Relaxed structures from a DFT study of interstitial Ti in HfZrO4 (P-1)

They can include metastable forms and reference structures, such as a clean host or a free molecule. Learned potentials proposed many of the starting structures, and made any amorphous part.

A periodic cell (Hf12O48TiZr12, charge +1, atomic moments summing to 0.8 μB), relaxed in r2SCAN:
73
Lattice="-6.0065 5.1987 -5.2178 -6.0416 -5.2094 -5.2139 -3.3502 0.0228 10.493" pbc="T T T"
O -8.542 -0.852 -7.007
Zr -10.313 0.143 -6.72
Hf -7.408 -2.39 -6.329
Hf -7.158 2.829 -6.116
O -9.028 1.748 -6.016
O -10.931 -1.291 -5.28
O -6.374 -3.972 -5.177
O -11.367 1.275 -5.099
O -6.201 1.258 -5.076
O -8.092 -1.773 -4.383
O -8.054 3.434 -4.332
Hf -9.831 -2.818 -4.097
Hf -9.815 2.394 -4.093
Zr -12.049 -0.227 -3.664
Zr -6.916 -0.232 -3.673
O -8.637 0.852 -3.429
O -10.442 -1.356 -2.688
O -5.207 -1.412 -2.691
O -5.302 3.816 -2.661
O -5.889 -3.873 -2.506
O -5.81 1.337 -2.472
O -10.934 1.368 -2.477
O -7.579 -0.859 -1.769
O -2.454 -0.859 -1.733
O -12.729 -0.835 -1.729
O -7.61 4.342 -1.734
Zr -14.493 0.221 -1.489
Zr -9.359 0.217 -1.49
Zr -4.251 0.23 -1.479
Hf -6.449 -2.404 -1.052
Hf -6.462 2.8 -1.044
O -8.183 -3.437 -0.79
O -8.192 1.75 -0.781
O -3.084 1.776 -0.815
O -10.003 -1.261 -0.08
O -4.867 -1.279 -0.07
O -10.526 1.298 0.131
O -5.381 1.275 0.146
O -7.194 -1.738 0.847
O -12.288 -1.794 0.888
O -7.197 3.448 0.858
Hf -8.924 -2.791 1.111
Hf -8.939 2.424 1.114
Zr -11.137 -0.223 1.542
Zr -6.033 -0.202 1.553
Zr -0.88 -0.206 1.566
O -7.771 -4.329 1.804
O -12.948 0.816 1.77
O -7.825 0.87 1.837
O -2.643 0.854 1.804
O -9.572 -1.336 2.545
O -4.453 -1.349 2.537
Ti -12.289 2.585 2.635
O -9.468 3.881 2.592
O -10.079 -3.811 2.735
O -10.227 1.428 2.745
O -4.942 1.366 2.751
O -6.753 -0.835 3.487
Zr -8.472 0.234 3.738
Zr -3.334 0.24 3.732
Hf -5.571 -2.376 4.151
Hf -5.554 2.825 4.167
O -7.326 -3.414 4.401
O -7.298 1.783 4.448
O -9.185 -1.255 5.143
O -4.012 -1.266 5.165
O -4.447 1.298 5.344
O -8.999 3.991 5.257
O -6.378 -1.705 6.056
Hf -8.203 -2.814 6.205
Hf -7.966 2.393 6.4
Zr -5.066 -0.143 6.795
O -6.838 0.861 7.084

A periodic cell (Hf12O48TiZr12, charge +3, atomic moments summing to 0.9 μB), relaxed in r2SCAN:
73
Lattice="-6.0065 5.1987 -5.2178 -6.0416 -5.2094 -5.2139 -3.3502 0.0228 10.493" pbc="T T T"
O -8.502 -0.877 -6.918
Zr -10.293 0.195 -6.704
Hf -7.378 2.82 -6.272
Hf -7.36 -2.423 -6.205
O -9.085 1.744 -6.06
O -10.927 -1.266 -5.298
O -6.266 -3.914 -5.129
O -11.392 1.271 -5.084
O -6.227 1.305 -5.082
O -8.082 3.448 -4.395
O -8.092 -1.757 -4.343
Hf -9.827 -2.817 -4.1
Hf -9.816 2.4 -4.127
Zr -12.031 -0.195 -3.684
Zr -6.909 -0.192 -3.682
O -8.674 0.865 -3.417
O -10.498 -1.361 -2.668
O -5.326 -1.336 -2.689
O -5.291 3.863 -2.706
O -5.787 -3.835 -2.497
O -5.834 1.379 -2.469
O -10.995 1.347 -2.432
O -2.495 -0.847 -1.798
O -7.583 4.342 -1.759
O -12.78 -0.83 -1.662
O -7.614 -0.843 -1.749
Zr -9.316 0.216 -1.51
Zr -4.239 0.239 -1.491
Hf -6.452 -2.375 -1.061
Hf -6.447 2.81 -1.05
O -8.192 -3.431 -0.792
O -8.225 1.779 -0.758
O -3.049 1.753 -0.772
O -4.888 -1.269 -0.091
Ti -12.308 0.185 -0.082
O -10.079 -1.221 -0.029
O -10.627 1.26 0.144
O -5.377 1.294 0.135
O -7.203 -1.745 0.842
O -12.373 -1.589 0.831
O -7.189 3.459 0.897
Hf -8.908 -2.812 1.096
Hf -8.883 2.42 1.122
Zr -6.026 -0.202 1.517
Zr -0.889 -0.212 1.528
O -12.863 0.823 1.721
O -7.809 -4.343 1.831
O -7.79 0.854 1.836
O -2.602 0.876 1.809
Zr -10.895 -0.234 1.901
O -4.42 -1.352 2.51
O -9.592 3.871 2.515
O -10.174 -3.813 2.73
O -9.434 -1.428 2.662
O -4.906 1.336 2.731
O -10.005 1.392 2.832
O -6.698 -0.818 3.483
Zr -8.744 -4.98 3.614
Zr -3.293 0.221 3.716
Zr -8.388 0.26 3.835
Hf -5.513 -2.274 4.124
Hf -5.481 2.716 4.154
O -7.289 -3.512 4.464
O -7.239 1.796 4.478
O -4.001 -1.269 5.136
O -9.114 3.986 5.148
O -9.114 -1.243 5.222
O -4.468 1.296 5.342
O -6.355 -1.727 6.042
Hf -8.092 -2.726 6.394
Hf -8.046 2.441 6.375
Zr -5.211 -0.197 6.744
O -6.887 0.93 7.056

A periodic cell (Hf12O48TiZr12, charge +4), relaxed in HSE06:
73
Lattice="-6.0065 5.1987 -5.2178 -6.0416 -5.2094 -5.2139 -3.3502 0.0228 10.493" pbc="T T T"
O -8.577 -0.839 -7.079
Zr -10.336 0.113 -6.685
Hf -7.454 -2.37 -6.357
O -9.083 1.82 -6.194
Hf -7.01 2.946 -5.979
O -10.918 -1.288 -5.29
O -6.376 -3.94 -5.171
O -11.326 1.27 -5.102
O -6.204 1.307 -5.078
O -8.104 -1.736 -4.434
O -8.067 3.519 -4.397
Hf -4.986 -2.77 -4.298
Hf -9.832 -2.817 -4.105
Hf -9.846 2.441 -4.11
Zr -12.022 -0.201 -3.666
Zr -6.965 -0.199 -3.676
O -8.637 0.916 -3.458
O -5.323 -1.382 -2.74
O -10.452 -1.332 -2.704
O -5.299 3.844 -2.651
O -5.835 -3.868 -2.515
O -5.759 1.32 -2.475
O -10.926 1.381 -2.476
O -2.495 -1.099 -1.878
O -7.632 -0.846 -1.804
O -7.629 4.335 -1.756
O -12.727 -0.809 -1.742
Zr -9.358 0.231 -1.512
Zr -4.25 0.194 -1.498
Zr -14.426 0.282 -1.512
Hf -6.466 -2.373 -1.072
Hf -6.448 2.791 -1.058
O -8.166 -3.457 -0.773
O -3.069 1.7 -0.825
O -8.194 1.758 -0.78
O -9.997 -1.261 -0.108
O -4.876 -1.261 -0.101
O -5.375 1.263 0.138
O -10.513 1.279 0.157
O -7.18 -1.69 0.832
O -7.166 3.484 0.841
O -12.281 -1.75 0.873
Hf -8.88 -2.773 1.093
Hf -8.868 2.467 1.078
Zr -11.081 -0.31 1.478
Zr -6.028 -0.175 1.551
Zr -0.897 -0.155 1.633
O -7.723 -4.284 1.838
O -2.613 0.898 1.849
O -12.91 0.984 1.831
O -7.844 0.89 1.883
O -9.583 -1.274 2.521
O -4.469 -1.325 2.52
Ti -11.988 2.369 2.545
O -9.479 3.93 2.61
O -10.06 -3.808 2.729
O -4.934 1.365 2.742
O -10.322 1.566 2.73
O -6.728 -0.818 3.542
Zr -3.337 0.25 3.728
Zr -8.387 0.227 3.757
Hf -5.546 2.834 4.128
Hf -5.545 -2.402 4.156
O -7.337 -3.368 4.466
O -7.309 1.805 4.474
O -9.197 -1.218 5.123
O -4.047 -1.237 5.177
O -4.439 1.316 5.339
O -8.948 4.07 5.312
O -6.3 -1.819 6.217
Hf -7.917 2.382 6.449
Zr -5.009 -0.074 6.781
O -6.786 0.834 7.092

A periodic cell (Hf12O48TiZr12, charge +3, net moment 1 μB), relaxed in HSE06:
73
Lattice="-6.0065 5.1987 -5.2178 -6.0416 -5.2094 -5.2139 -3.3502 0.0228 10.493" pbc="T T T"
O -8.581 -0.842 -7.028
Zr -10.352 0.089 -6.701
Hf -7.444 -2.375 -6.346
O -9.124 1.801 -6.113
Hf -7.052 2.87 -6.073
O -10.936 -1.307 -5.283
O -6.382 -3.983 -5.18
O -11.357 1.247 -5.095
O -6.202 1.264 -5.083
O -8.088 -1.77 -4.4
O -8.047 3.435 -4.38
Hf -9.834 -2.827 -4.092
Hf -9.837 2.407 -4.098
Zr -12.048 -0.226 -3.664
Zr -6.944 -0.223 -3.67
O -8.629 0.859 -3.454
O -5.18 -1.467 -2.695
O -10.457 -1.346 -2.694
O -5.317 3.814 -2.659
O -5.872 -3.903 -2.516
O -5.773 1.291 -2.472
O -10.919 1.359 -2.476
O -2.458 -0.951 -1.785
O -7.581 -0.864 -1.798
O -7.634 4.32 -1.755
O -12.744 -0.828 -1.744
Zr -14.457 0.248 -1.516
Zr -9.357 0.207 -1.505
Zr -4.247 0.209 -1.473
Hf -6.453 -2.41 -1.053
Hf -6.47 2.771 -1.045
O -8.184 -3.452 -0.779
O -8.199 1.73 -0.775
O -3.086 1.734 -0.818
O -10.008 -1.252 -0.089
O -4.877 -1.269 -0.071
O -10.512 1.275 0.127
O -5.38 1.255 0.151
O -7.187 -1.711 0.842
O -7.194 3.46 0.847
O -12.288 -1.756 0.888
Hf -8.906 -2.763 1.106
Hf -8.926 2.431 1.104
Zr -11.133 -0.233 1.523
Zr -6.032 -0.194 1.564
Zr -0.913 -0.215 1.597
O -7.746 -4.304 1.827
O -2.632 0.849 1.823
O -12.933 0.903 1.822
O -7.84 0.874 1.877
O -9.605 -1.278 2.539
O -4.471 -1.343 2.534
Ti -12.239 2.54 2.642
O -9.496 3.916 2.591
O -10.065 -3.805 2.732
O -10.326 1.525 2.722
O -4.933 1.355 2.755
O -6.751 -0.837 3.525
Zr -8.426 0.214 3.748
Zr -3.335 0.239 3.73
Hf -5.547 -2.401 4.159
Hf -5.553 2.832 4.152
O -7.334 -3.403 4.448
O -7.308 1.785 4.465
O -9.184 -1.255 5.146
O -4.031 -1.238 5.165
O -4.446 1.313 5.347
O -8.98 4.016 5.269
Hf -8.305 -2.83 6.186
O -6.281 -1.778 6.173
Hf -7.936 2.378 6.425
Zr -5.026 -0.076 6.775
O -6.799 0.842 7.094

A periodic cell (Hf12O48TiZr12, charge +2), relaxed in HSE06:
73
Lattice="-6.0065 5.1987 -5.2178 -6.0416 -5.2094 -5.2139 -3.3502 0.0228 10.493" pbc="T T T"
O -8.531 -0.822 -6.973
Zr -10.298 0.216 -6.699
Hf -7.394 -2.372 -6.265
Hf -7.374 2.812 -6.283
O -9.091 1.768 -6.056
O -10.948 -1.246 -5.292
O -6.304 -3.903 -5.123
O -11.39 1.278 -5.083
O -6.263 1.303 -5.095
O -8.115 -1.724 -4.373
O -8.04 3.469 -4.408
Hf -9.84 -2.809 -4.106
Hf -4.8 -2.69 -4.106
Hf -9.823 2.419 -4.121
Hf -4.724 2.374 -4.093
Zr -12.047 -0.19 -3.68
Zr -6.964 -0.174 -3.666
O -8.678 0.89 -3.399
O -10.513 -1.35 -2.68
O -5.379 -1.306 -2.683
O -5.316 3.877 -2.686
O -5.83 -3.824 -2.485
O -10.979 1.358 -2.473
O -5.843 1.372 -2.465
O -7.677 -0.839 -1.765
O -2.505 -0.828 -1.782
O -7.622 4.349 -1.771
O -12.752 -0.805 -1.67
Zr -9.395 0.225 -1.489
Zr -4.248 0.238 -1.486
Hf -6.5 -2.362 -1.058
Hf -6.471 2.82 -1.043
O -8.225 -3.444 -0.797
O -8.235 1.763 -0.768
O -3.087 1.78 -0.803
O -10.036 -1.271 -0.051
O -4.906 -1.251 -0.091
Ti -12.947 -0.021 0.068
O -10.597 1.247 0.147
O -5.384 1.288 0.143
O -7.215 -1.735 0.844
O -12.336 -1.74 0.913
O -7.209 3.478 0.884
Hf -8.954 -2.785 1.091
Hf -8.93 2.405 1.11
Zr -6.042 -0.205 1.539
Zr -0.901 -0.183 1.548
Zr -10.994 -0.204 1.724
O -7.817 -4.342 1.801
O -12.936 0.87 1.791
O -7.775 0.871 1.837
O -2.622 0.873 1.809
O -4.448 -1.337 2.515
O -9.622 3.87 2.526
O -9.504 -1.36 2.61
O -10.209 -3.772 2.703
O -4.918 1.338 2.736
O -10.036 1.375 2.795
O -6.738 -0.834 3.475
Zr -8.738 -4.941 3.561
Zr -3.334 0.211 3.719
Zr -8.433 0.258 3.78
Hf -5.572 -2.352 4.148
Hf -5.502 2.728 4.155
O -7.337 -3.471 4.439
O -7.28 1.783 4.466
O -4.04 -1.266 5.139
O -9.154 -1.213 5.202
O -8.969 4.031 5.202
O -4.492 1.269 5.336
O -6.371 -1.735 6.069
Zr -5.224 -0.205 6.749
O -6.922 0.857 7.059

A periodic cell (Hf12O48TiZr12, charge +1, net moment 1 μB), relaxed in HSE06:
73
Lattice="-6.0065 5.1987 -5.2178 -6.0416 -5.2094 -5.2139 -3.3502 0.0228 10.493" pbc="T T T"
O -8.531 -0.833 -6.955
Zr -10.277 0.23 -6.7
Hf -7.385 -2.389 -6.274
Hf -7.36 2.821 -6.279
O -9.078 1.764 -6.021
O -10.949 -1.246 -5.293
O -6.346 -3.9 -5.132
O -11.388 1.282 -5.084
O -6.269 1.285 -5.088
O -8.123 -1.726 -4.37
O -8.05 3.473 -4.4
Hf -9.847 -2.804 -4.105
Hf -4.781 -2.743 -4.126
Hf -9.819 2.414 -4.113
Hf -4.722 2.367 -4.096
Zr -12.063 -0.197 -3.675
Zr -6.957 -0.194 -3.668
O -8.674 0.887 -3.39
O -10.511 -1.331 -2.673
O -5.378 -1.328 -2.688
O -5.307 3.883 -2.698
O -5.834 -3.843 -2.494
O -10.983 1.358 -2.465
O -5.843 1.369 -2.465
O -7.672 -0.841 -1.762
O -2.511 -0.836 -1.781
O -7.625 4.352 -1.78
O -12.835 -0.856 -1.739
Zr -9.397 0.226 -1.482
Zr -4.249 0.232 -1.489
Hf -6.494 -2.366 -1.06
Hf -6.472 2.829 -1.053
O -8.219 -3.443 -0.803
O -8.226 1.762 -0.773
O -3.096 1.777 -0.804
O -10.013 -1.271 -0.051
O -4.904 -1.252 -0.091
Ti -12.949 -0.018 0.097
O -5.389 1.288 0.142
O -10.574 1.27 0.156
O -7.213 -1.728 0.838
O -12.328 -1.774 0.938
O -7.216 3.481 0.856
Hf -8.966 -2.779 1.095
Hf -8.934 2.403 1.11
Zr -6.044 -0.2 1.539
Zr -0.891 -0.18 1.534
Zr -11.015 -0.195 1.728
O -7.809 -4.325 1.781
O -7.772 0.875 1.835
O -2.628 0.876 1.805
O -12.85 0.938 1.869
O -4.449 -1.331 2.514
O -9.637 3.865 2.511
O -9.496 -1.365 2.616
O -10.209 -3.776 2.693
O -4.925 1.363 2.74
O -10.019 1.38 2.81
O -6.737 -0.829 3.466
Zr -8.701 -4.958 3.56
Zr -3.341 0.229 3.714
Zr -8.444 0.249 3.785
Hf -5.574 -2.345 4.152
Hf -5.527 2.78 4.172
O -7.34 -3.448 4.435
O -7.281 1.767 4.478
O -4.033 -1.255 5.131
O -9.156 -1.222 5.203
O -9.007 3.997 5.184
O -4.492 1.275 5.33
O -6.372 -1.715 6.054
Zr -5.213 -0.198 6.747
O -6.926 0.847 7.065

A periodic cell (Hf12O48TiZr12, net moment 2 μB), relaxed in HSE06:
73
Lattice="-6.0065 5.1987 -5.2178 -6.0416 -5.2094 -5.2139 -3.3502 0.0228 10.493" pbc="T T T"
O -8.532 -0.867 -7.016
Zr -10.263 0.201 -6.718
Hf -7.353 -2.388 -6.292
Hf -7.368 2.814 -6.33
O -9.133 1.77 -6.051
O -10.915 -1.274 -5.31
O -6.403 1.316 -5.188
O -6.291 -3.969 -5.096
O -11.398 1.265 -5.077
O -8.065 -1.734 -4.408
O -8.118 3.484 -4.407
Hf -9.81 -2.797 -4.104
Hf -9.826 2.385 -4.116
Zr -12.046 -0.232 -3.672
Zr -6.865 -0.184 -3.711
O -8.637 0.878 -3.419
O -5.251 -1.318 -2.758
O -10.46 -1.351 -2.703
O -5.364 3.858 -2.696
O -5.843 -3.842 -2.475
O -10.945 1.343 -2.478
O -5.817 1.351 -2.482
O -12.768 -0.901 -1.764
O -7.61 -0.866 -1.799
O -2.497 -0.819 -1.772
O -7.655 4.334 -1.779
Zr -14.482 0.203 -1.454
Zr -9.35 0.211 -1.521
Zr -4.223 0.243 -1.489
Hf -6.454 -2.373 -1.067
Hf -6.462 2.825 -1.067
O -8.163 -3.459 -0.776
O -8.182 1.739 -0.806
O -3.036 1.755 -0.784
O -10.044 -1.271 -0.104
O -4.902 -1.241 -0.093
O -10.502 1.254 0.091
O -5.349 1.281 0.15
O -12.391 -1.742 0.827
O -7.197 3.48 0.815
O -7.195 -1.708 0.851
Hf -8.903 -2.808 1.124
Hf -8.957 2.419 1.08
Zr -11.213 -0.231 1.506
Zr -0.924 -0.228 1.534
Zr -6.022 -0.185 1.567
O -7.75 -4.339 1.841
O -12.95 0.779 1.832
O -7.76 0.902 1.783
O -2.629 0.885 1.834
O -9.646 -1.352 2.486
O -4.488 -1.339 2.535
O -9.468 3.835 2.58
O -10.211 1.422 2.652
O -10.009 -3.83 2.809
O -4.941 1.345 2.77
Zr -8.679 0.245 3.545
O -6.812 -0.844 3.554
Zr -3.348 0.239 3.742
Hf -5.559 -2.416 4.167
Hf -5.564 2.802 4.182
O -7.298 -3.482 4.465
O -7.282 1.637 4.518
O -3.976 -1.274 5.132
O -9.06 -1.279 5.154
O -9.136 3.95 5.179
O -4.389 1.314 5.381
Ti -7.23 -0.187 5.527
O -6.271 -1.859 6.157
Hf -8.122 2.424 6.347
Hf -8.077 -2.889 6.378
Zr -5.008 -0.166 6.871
O -6.779 0.986 7.119

A periodic cell (Hf12O48TiZr12, charge +2, net moment 2 μB), relaxed in HSE06:
73
Lattice="-6.0065 5.1987 -5.2178 -6.0416 -5.2094 -5.2139 -3.3502 0.0228 10.493" pbc="T T T"
O -8.526 -0.848 -6.993
Zr -10.286 0.237 -6.69
Hf -7.418 -2.364 -6.289
Hf -7.387 2.8 -6.301
O -9.094 1.729 -5.994
O -10.946 -1.268 -5.329
O -6.177 -4.034 -5.092
O -6.285 1.222 -5.083
O -11.407 1.263 -5.054
O -8.128 -1.743 -4.38
O -8.087 3.456 -4.404
Hf -9.868 -2.817 -4.089
Hf -4.767 -2.689 -4.092
Hf -4.744 2.27 -4.104
Hf -9.843 2.403 -4.097
Zr -6.996 -0.212 -3.664
Zr -12.05 -0.186 -3.647
O -8.678 0.889 -3.363
O -5.178 4.026 -2.935
O -10.546 -1.338 -2.673
O -5.391 -1.273 -2.683
O -5.809 -3.799 -2.47
O -10.981 1.341 -2.442
O -5.831 1.43 -2.45
O -7.698 -0.863 -1.767
O -2.527 -0.867 -1.794
O -7.578 4.339 -1.778
O -12.864 -0.824 -1.596
Zr -9.395 0.232 -1.464
Zr -4.245 0.22 -1.468
Hf -6.502 -2.367 -1.054
Hf -6.497 2.803 -0.998
O -8.222 -3.46 -0.788
O -3.057 1.731 -0.764
O -8.186 1.74 -0.736
O -10.056 -1.262 -0.057
O -4.912 -1.27 -0.082
O -10.471 1.284 0.186
O -5.379 1.273 0.161
Ti -13.503 -0.178 0.451
O -7.239 -1.71 0.826
O -12.354 -1.746 0.926
O -7.2 3.491 0.901
Hf -8.972 -2.765 1.074
Hf -8.922 2.398 1.14
Zr -0.972 -0.214 1.531
Zr -6.042 -0.224 1.565
Zr -11.016 -0.173 1.654
O -7.788 -4.29 1.803
O -2.64 0.882 1.835
O -7.749 0.885 1.876
O -12.814 0.971 1.893
O -4.455 -1.342 2.529
O -9.641 3.886 2.48
O -9.537 -1.337 2.575
O -10.189 -3.775 2.709
O -10.029 1.368 2.804
O -4.934 1.353 2.768
Zr -8.694 -4.958 3.498
O -6.779 -0.916 3.458
Zr -3.362 0.22 3.739
Zr -8.452 0.216 3.774
Hf -5.601 -2.405 4.188
Hf -5.578 2.804 4.176
O -7.275 1.702 4.514
O -7.28 -3.588 4.56
O -4.038 -1.266 5.127
O -9.098 3.884 5.079
O -9.169 -1.283 5.184
O -4.499 1.283 5.346
O -6.375 -1.698 6.057
Zr -5.21 -0.199 6.732
O -6.91 0.851 7.102

A periodic cell (Hf12O48TiZr12), relaxed in HSE06:
73
Lattice="-6.0065 5.1987 -5.2178 -6.0416 -5.2094 -5.2139 -3.3502 0.0228 10.493" pbc="T T T"
O -8.529 -0.839 -6.995
Zr -10.27 0.265 -6.696
Hf -7.393 -2.354 -6.328
Hf -7.365 2.812 -6.313
O -9.075 1.728 -5.965
O -10.938 -1.257 -5.337
O -6.136 -4.034 -5.103
O -6.286 1.209 -5.106
O -11.4 1.278 -5.06
O -8.12 -1.728 -4.397
O -8.097 3.47 -4.408
Hf -9.853 -2.805 -4.1
Hf -9.829 2.409 -4.1
Zr -6.969 -0.21 -3.682
Zr -12.069 -0.176 -3.648
O -8.657 0.901 -3.367
O -5.155 4.027 -2.927
O -10.526 -1.315 -2.692
O -5.387 -1.276 -2.691
O -5.823 -3.8 -2.463
O -10.967 1.357 -2.456
O -5.819 1.44 -2.469
O -7.687 -0.857 -1.781
O -2.538 -0.874 -1.804
O -7.569 4.343 -1.79
O -12.863 -0.839 -1.652
Zr -9.39 0.243 -1.471
Zr -4.234 0.228 -1.494
Hf -6.494 -2.358 -1.065
Hf -6.48 2.818 -1.022
O -8.209 -3.45 -0.795
O -8.156 1.743 -0.753
O -3.046 1.737 -0.778
O -10.021 -1.255 -0.097
O -4.907 -1.261 -0.094
O -5.367 1.284 0.149
O -10.433 1.324 0.158
Ti -13.575 -0.165 0.546
O -7.236 -1.691 0.814
O -7.195 3.501 0.872
O -12.314 -1.826 0.952
Hf -8.986 -2.75 1.089
Hf -8.922 2.407 1.136
Zr -0.923 -0.216 1.508
Zr -11.117 -0.159 1.592
Zr -6.036 -0.212 1.555
O -7.769 -4.257 1.788
O -2.62 0.905 1.821
O -7.734 0.899 1.851
O -12.794 1.081 1.957
O -4.444 -1.322 2.514
O -9.649 3.88 2.467
O -9.519 -1.339 2.568
O -10.215 -3.763 2.697
O -10.012 1.392 2.792
O -4.923 1.378 2.757
O -6.767 -0.891 3.436
Zr -8.659 -4.951 3.544
Zr -8.481 0.217 3.739
Zr -3.346 0.246 3.721
Hf -5.592 -2.39 4.181
Hf -5.589 2.849 4.182
O -7.249 -3.538 4.543
O -7.28 1.71 4.474
O -4.005 -1.242 5.109
O -9.125 3.868 5.082
O -9.166 -1.269 5.164
O -4.483 1.291 5.33
O -6.348 -1.656 6.026
Hf -8.056 2.317 6.344
Hf -8.072 -2.685 6.372
Zr -5.174 -0.176 6.732
O -6.913 0.826 7.084

A periodic cell (Hf12O48TiZr12, charge +1, net moment 3 μB), relaxed in HSE06:
73
Lattice="-6.0065 5.1987 -5.2178 -6.0416 -5.2094 -5.2139 -3.3502 0.0228 10.493" pbc="T T T"
O -8.509 -0.79 -6.984
Zr -10.253 0.245 -6.695
Hf -7.413 -2.364 -6.311
Hf -7.364 2.83 -6.291
O -9.081 1.77 -6.008
O -10.934 -1.235 -5.315
O -6.418 -3.877 -5.19
O -11.387 1.288 -5.061
O -6.281 1.259 -5.089
O -8.146 -1.707 -4.4
O -8.06 3.483 -4.405
Hf -9.859 -2.803 -4.111
Hf -4.798 -2.77 -4.138
Hf -4.728 2.284 -4.095
Hf -9.809 2.423 -4.103
Zr -6.97 -0.215 -3.675
Zr -12.048 -0.17 -3.645
O -8.667 0.899 -3.376
O -5.232 3.927 -2.807
O -10.534 -1.329 -2.678
O -5.389 -1.322 -2.69
O -5.824 -3.834 -2.494
O -5.833 1.385 -2.464
O -10.973 1.354 -2.436
O -7.685 -0.861 -1.777
O -2.507 -0.839 -1.796
O -7.596 4.353 -1.805
O -12.851 -0.827 -1.63
Zr -4.247 0.22 -1.487
Zr -9.371 0.253 -1.468
Hf -6.487 -2.364 -1.061
Hf -6.452 2.847 -1.058
O -8.203 -3.46 -0.795
O -8.154 1.765 -0.766
O -3.118 1.794 -0.833
O -10.026 -1.256 -0.071
O -4.902 -1.255 -0.089
O -5.383 1.285 0.147
O -10.426 1.319 0.175
Ti -13.3 -0.212 0.369
O -7.227 -1.703 0.815
O -7.185 3.524 0.859
O -12.315 -1.824 0.957
Hf -8.972 -2.766 1.069
Hf -8.886 2.422 1.122
Zr -6.035 -0.21 1.549
Zr -0.886 -0.164 1.505
Zr -10.979 -0.139 1.666
O -7.784 -4.272 1.824
O -2.629 0.897 1.801
O -7.742 0.889 1.856
O -12.8 0.958 1.888
O -4.449 -1.332 2.518
O -9.622 3.899 2.484
O -9.498 -1.35 2.587
O -10.212 -3.77 2.659
O -4.929 1.364 2.747
O -9.995 1.404 2.81
Zr -8.723 -4.918 3.54
O -6.76 -0.893 3.459
Zr -3.34 0.227 3.702
Zr -8.449 0.229 3.778
Hf -5.592 -2.389 4.19
Hf -5.549 2.802 4.169
O -7.314 -3.576 4.544
O -7.28 1.735 4.488
O -4.036 -1.254 5.117
O -9.071 3.967 5.129
O -9.162 -1.24 5.189
O -4.486 1.278 5.317
O -6.378 -1.729 6.055
Zr -5.208 -0.211 6.717
O -6.934 0.806 7.059

A periodic cell (Hf12O48TiZr12, charge +4), relaxed in DD-RSH-CAM:
73
Lattice="-6.0065 5.1987 -5.2178 -6.0416 -5.2094 -5.2139 -3.3502 0.0228 10.493" pbc="T T T"
O -8.593 -0.865 -7.101
Zr -10.335 0.108 -6.686
Hf -7.452 -2.37 -6.351
O -9.08 1.809 -6.191
Hf -7.019 2.947 -5.98
O -10.932 -1.29 -5.296
O -6.366 -3.935 -5.166
O -11.312 1.271 -5.095
O -6.201 1.314 -5.077
O -8.12 -1.712 -4.456
O -8.078 3.537 -4.414
Hf -4.981 -2.773 -4.294
Hf -9.829 -2.814 -4.102
Hf -9.844 2.442 -4.107
Zr -12.025 -0.203 -3.666
Zr -6.968 -0.201 -3.681
O -8.621 0.935 -3.438
O -5.343 -1.378 -2.746
O -10.467 -1.328 -2.71
O -5.312 3.848 -2.657
O -5.829 -3.876 -2.508
O -5.744 1.317 -2.468
O -10.912 1.376 -2.464
O -2.501 -1.108 -1.889
O -7.649 -0.865 -1.83
O -12.746 -0.834 -1.767
O -7.648 4.315 -1.781
Zr -9.354 0.229 -1.512
Zr -4.245 0.197 -1.498
Zr -14.421 0.283 -1.513
Hf -6.47 -2.372 -1.076
Hf -6.45 2.793 -1.061
O -8.151 -3.476 -0.75
O -8.18 1.735 -0.759
O -3.057 1.685 -0.804
O -10.013 -1.261 -0.113
O -4.885 -1.263 -0.109
O -5.364 1.264 0.145
O -10.502 1.278 0.16
O -12.294 -1.737 0.849
O -7.193 -1.662 0.808
O -7.183 3.508 0.814
Hf -8.875 -2.772 1.094
Hf -8.868 2.47 1.076
Zr -11.089 -0.313 1.476
Zr -6.031 -0.171 1.55
Zr -0.9 -0.151 1.634
O -12.907 0.989 1.845
O -7.701 -4.258 1.863
O -7.835 0.912 1.91
O -2.598 0.921 1.872
O -9.594 -1.267 2.514
O -4.485 -1.323 2.509
Ti -11.984 2.369 2.551
O -9.486 3.944 2.604
O -10.047 -3.809 2.734
O -4.921 1.36 2.749
O -10.325 1.578 2.727
O -6.741 -0.839 3.524
Zr -3.334 0.253 3.729
Zr -8.377 0.22 3.763
Hf -5.55 2.831 4.126
Hf -5.548 -2.407 4.156
O -7.325 -3.385 4.484
O -7.291 1.774 4.498
O -9.195 -1.223 5.12
O -4.057 -1.239 5.167
O -4.423 1.316 5.348
O -8.961 4.067 5.307
O -6.293 -1.821 6.218
Hf -7.916 2.382 6.447
Zr -5.004 -0.071 6.783
O -6.768 0.853 7.115
